Relaxed structures: P63/mmc BN(0001) on R-3m RbHoO2(0001)

7 cells of BN(0001) on 4 of RbHoO2(0001), with [1-540] along [1-210]; the film is strained by +4.1% and +4.1% in the plane and +0.4% along its normal. The learned potential PET-MAD placed the film on the substrate, for up to three pairs of terminations. DFT then relaxed up to 6 Å on each side of the interface, with the rest of the substrate held and the rest of the film rigid, and the same atoms of each slab alone.

The interface (42 B, 12 Ho, 42 N, 24 O and 12 Rb atoms), relaxed in r2SCAN+rVV10:
132
Lattice="-6.891 0 0 3.4455 -5.9678 0 0 0 53.76" pbc="T T F"
Rb -1.852 -3.061 7.191
Rb -3.575 -0.077 7.191
O -0.068 -4.015 9.031
O -1.791 -1.031 9.031
O -3.406 -3.952 9.139
O -5.129 -0.968 9.139
Ho 1.727 -4.968 10.132
Ho 0.004 -1.984 10.132
Ho -1.739 -4.98 10.277
Ho -3.462 -1.996 10.277
O 0.02 -5.952 11.405
O -1.703 -2.969 11.405
O 1.684 -3.003 11.353
O -0.039 -0.019 11.353
Rb -3.446 -3.979 13.454
Rb 0 -3.979 13.454
Rb -5.168 -0.995 13.454
Rb -1.723 -0.995 13.454
O -1.723 -4.973 15.554
O 1.723 -4.973 15.554
O -3.446 -1.989 15.554
O 0 -1.989 15.554
Ho -1.723 -2.984 16.692
Ho 1.723 -2.984 16.692
Ho -3.446 0 16.692
Ho 0 0 16.692
O -3.446 -3.979 17.829
O 0 -3.979 17.829
O -5.168 -0.995 17.829
O -1.723 -0.995 17.829
Rb -1.723 -4.973 19.929
Rb 1.723 -4.973 19.929
Rb -3.446 -1.989 19.929
Rb 0 -1.989 19.929
O -1.757 -3.002 22.004
O -3.48 -0.018 22.004
O -3.414 -5.949 22.06
O -5.138 -2.964 22.06
Ho 0.005 -3.973 23.099
Ho -1.717 -0.99 23.099
Ho -3.466 -3.989 23.245
Ho -5.189 -1.005 23.246
O 1.668 -5.003 24.236
O -0.055 -2.02 24.237
O -1.661 -4.935 24.35
O -3.384 -1.952 24.35
Rb 0.112 -5.9 26.125
Rb -1.618 -2.919 26.128
B -0.861 -5.824 29.683
N -3.813 -5.254 29.681
B 1.604 -4.969 29.683
N -1.351 -4.401 29.674
B -2.83 -4.119 29.677
N 1.11 -3.55 29.681
B -0.365 -3.265 29.683
N -3.32 -2.696 29.674
B -4.798 -2.412 29.677
N -0.859 -1.844 29.676
B -2.335 -1.56 29.683
N -5.29 -0.991 29.68
B 0.126 -0.706 29.679
N -2.829 -0.139 29.68
N -0.859 -5.813 32.997
B -3.812 -5.244 32.999
N 1.602 -4.96 32.998
B -1.351 -4.392 33
N -2.828 -4.107 32.997
B 1.11 -3.539 32.998
N -0.367 -3.255 32.997
B -3.32 -2.686 32.999
N -4.797 -2.403 32.998
B -0.859 -1.834 32.999
N -2.336 -1.55 32.997
B -5.289 -0.982 32.998
N 0.125 -0.697 32.997
B -2.827 -0.128 33
B -0.876 -5.829 36.252
N -3.83 -5.261 36.252
B 1.585 -4.977 36.252
N -1.368 -4.408 36.252
B -2.845 -4.124 36.252
N 1.093 -3.556 36.252
B -0.384 -3.272 36.252
N -3.337 -2.703 36.252
B -4.814 -2.419 36.252
N -0.876 -1.851 36.252
B -2.353 -1.567 36.252
N -5.306 -0.998 36.252
B 0.108 -0.714 36.252
N -2.845 -0.146 36.252
N -0.876 -5.829 39.5
B -3.83 -5.261 39.5
N 1.585 -4.977 39.5
B -1.368 -4.408 39.5
N -2.845 -4.124 39.5
B 1.093 -3.556 39.5
N -0.384 -3.272 39.5
B -3.337 -2.703 39.5
N -4.814 -2.419 39.5
B -0.876 -1.851 39.5
N -2.353 -1.567 39.5
B -5.306 -0.998 39.5
N 0.108 -0.714 39.5
B -2.845 -0.146 39.5
B -0.867 -5.825 42.921
N -3.82 -5.256 42.921
B 1.594 -4.973 42.921
N -1.359 -4.404 42.921
B -2.836 -4.12 42.921
N 1.102 -3.551 42.921
B -0.375 -3.268 42.921
N -3.328 -2.698 42.921
B -4.805 -2.415 42.921
N -0.867 -1.846 42.921
B -2.343 -1.562 42.921
N -5.297 -0.993 42.921
B 0.118 -0.71 42.921
N -2.836 -0.141 42.921
N -0.871 -5.835 46.352
B -3.824 -5.267 46.351
N 1.59 -4.982 46.352
B -1.363 -4.414 46.351
N -2.84 -4.13 46.352
B 1.098 -3.562 46.351
N -0.379 -3.277 46.352
B -3.332 -2.709 46.351
N -4.809 -2.425 46.352
B -0.871 -1.856 46.351
N -2.348 -1.572 46.352
B -5.301 -1.004 46.351
N 0.113 -0.72 46.352
B -2.839 -0.151 46.351

The strained slab of P63/mmc BN(0001) alone (42 B and 42 N atoms), relaxed in r2SCAN+rVV10:
84
Lattice="-6.891 0 0 3.4455 -5.9678 0 0 0 30.24" pbc="T T F"
B -0.858 -5.797 6.656
N -3.812 -5.229 6.653
B 1.603 -4.945 6.656
N -1.351 -4.377 6.653
B -2.827 -4.092 6.656
N 1.11 -3.524 6.653
B -0.366 -3.24 6.656
N -3.32 -2.671 6.653
B -4.796 -2.387 6.656
N -0.859 -1.819 6.653
B -2.335 -1.535 6.656
N -5.288 -0.966 6.654
B 0.126 -0.682 6.656
N -2.827 -0.114 6.654
N -0.871 -5.805 10.062
B -3.823 -5.237 10.061
N 1.59 -4.953 10.062
B -1.362 -4.384 10.061
N -2.84 -4.1 10.062
B 1.099 -3.532 10.061
N -0.378 -3.247 10.062
B -3.331 -2.679 10.061
N -4.808 -2.395 10.062
B -0.87 -1.827 10.061
N -2.347 -1.542 10.062
B -5.3 -0.974 10.061
N 0.114 -0.69 10.062
B -2.839 -0.122 10.061
B -0.872 -5.8 13.486
N -3.825 -5.231 13.486
B 1.589 -4.947 13.486
N -1.364 -4.379 13.486
B -2.841 -4.095 13.486
N 1.097 -3.526 13.486
B -0.38 -3.242 13.486
N -3.333 -2.674 13.486
B -4.809 -2.389 13.486
N -0.872 -1.821 13.486
B -2.348 -1.537 13.486
N -5.302 -0.969 13.486
B 0.113 -0.684 13.486
N -2.841 -0.116 13.486
N -0.872 -5.8 16.735
B -3.825 -5.231 16.735
N 1.589 -4.947 16.735
B -1.364 -4.379 16.735
N -2.841 -4.095 16.735
B 1.097 -3.526 16.735
N -0.38 -3.242 16.735
B -3.333 -2.674 16.735
N -4.809 -2.389 16.735
B -0.872 -1.821 16.735
N -2.348 -1.537 16.735
B -5.302 -0.969 16.735
N 0.113 -0.684 16.735
B -2.841 -0.116 16.735
B -0.862 -5.796 20.155
N -3.816 -5.227 20.156
B 1.599 -4.943 20.155
N -1.355 -4.374 20.156
B -2.831 -4.091 20.155
N 1.106 -3.522 20.156
B -0.37 -3.238 20.155
N -3.324 -2.669 20.156
B -4.8 -2.385 20.155
N -0.863 -1.816 20.156
B -2.339 -1.533 20.155
N -5.293 -0.964 20.156
B 0.122 -0.68 20.155
N -2.832 -0.111 20.156
N -0.867 -5.805 23.587
B -3.819 -5.237 23.586
N 1.594 -4.953 23.587
B -1.358 -4.385 23.586
N -2.836 -4.1 23.587
B 1.103 -3.532 23.586
N -0.375 -3.248 23.587
B -3.327 -2.679 23.586
N -4.804 -2.395 23.587
B -0.866 -1.827 23.586
N -2.343 -1.543 23.587
B -5.296 -0.974 23.586
N 0.118 -0.69 23.587
B -2.835 -0.122 23.586
